Relaxed crystal structures

IrAsS (P213), relaxed in r2SCAN+rVV10:
{"group": "P2_13", "cell": {"a": 5.794}, "sites": [["Ir", "4a", 0.0034, 0.0034, 0.0034], ["As", "4a", 0.3829, 0.3829, 0.3829], ["S", "4a", 0.6129, 0.6129, 0.6129]]}

Ir2S3 (Pbcn), relaxed in r2SCAN+rVV10:
{"group": "Pbcn", "cell": {"a": 8.475, "b": 6.012, "c": 6.15}, "sites": [["Ir", "8d", 0.1081, 0.2507, 0.0298], ["S", "8d", 0.1504, 0.3908, 0.3909], ["S", "4c", 0, 0.9548, 0.25]]}

IrSiS3 (R-3), relaxed in r2SCAN+rVV10:
{"group": "R-3", "cell": {"a": 5.918, "c": 18.248}, "sites": [["Ir", "6c", 0, 0, 0.3344], ["Si", "6c", 0, 0, 0.0607], ["S", "18f", 0.3646, 0.0039, 0.0811]]}

IrAsS (Pca21), relaxed in r2SCAN+rVV10:
{"group": "Pca2_1", "cell": {"a": 5.795, "b": 5.799, "c": 5.79}, "sites": [["Ir", "4a", 0.9982, 0.2545, 0], ["As", "4a", 0.6169, 0.8665, 0.6162], ["S", "4a", 0.387, 0.6353, 0.3869]]}

AlIrS3 (R3c), relaxed in r2SCAN+rVV10:
{"group": "R3c", "cell": {"a": 5.998, "c": 16.042}, "sites": [["Ir", "6a", 0, 0, 0.345], ["Al", "6a", 0, 0, 0.1451], ["S", "18b", 0.3004, 0.0001, 0.2451]]}

KIrS2 (R-3m), relaxed in r2SCAN+rVV10:
{"group": "R-3m", "cell": {"a": 3.697, "c": 19.928}, "sites": [["Ir", "3a", 0, 0, 0], ["K", "3b", 0, 0, 0.5], ["S", "6c", 0, 0, 0.2772]]}

CsIrS2 (R-3m), relaxed in r2SCAN+rVV10:
{"group": "R-3m", "cell": {"a": 3.747, "c": 21.74}, "sites": [["Ir", "3a", 0, 0, 0], ["Cs", "3b", 0, 0, 0.5], ["S", "6c", 0, 0, 0.2834]]}

ZnIr2S4 (Fd-3m), relaxed in r2SCAN+rVV10:
{"group": "Fd-3m", "origin": 2, "cell": {"a": 9.96}, "sites": [["Zn", "8a", 0.125, 0.125, 0.125], ["Ir", "16d", 0.5, 0.5, 0.5], ["S", "32e", 0.2629, 0.2629, 0.2629]]}
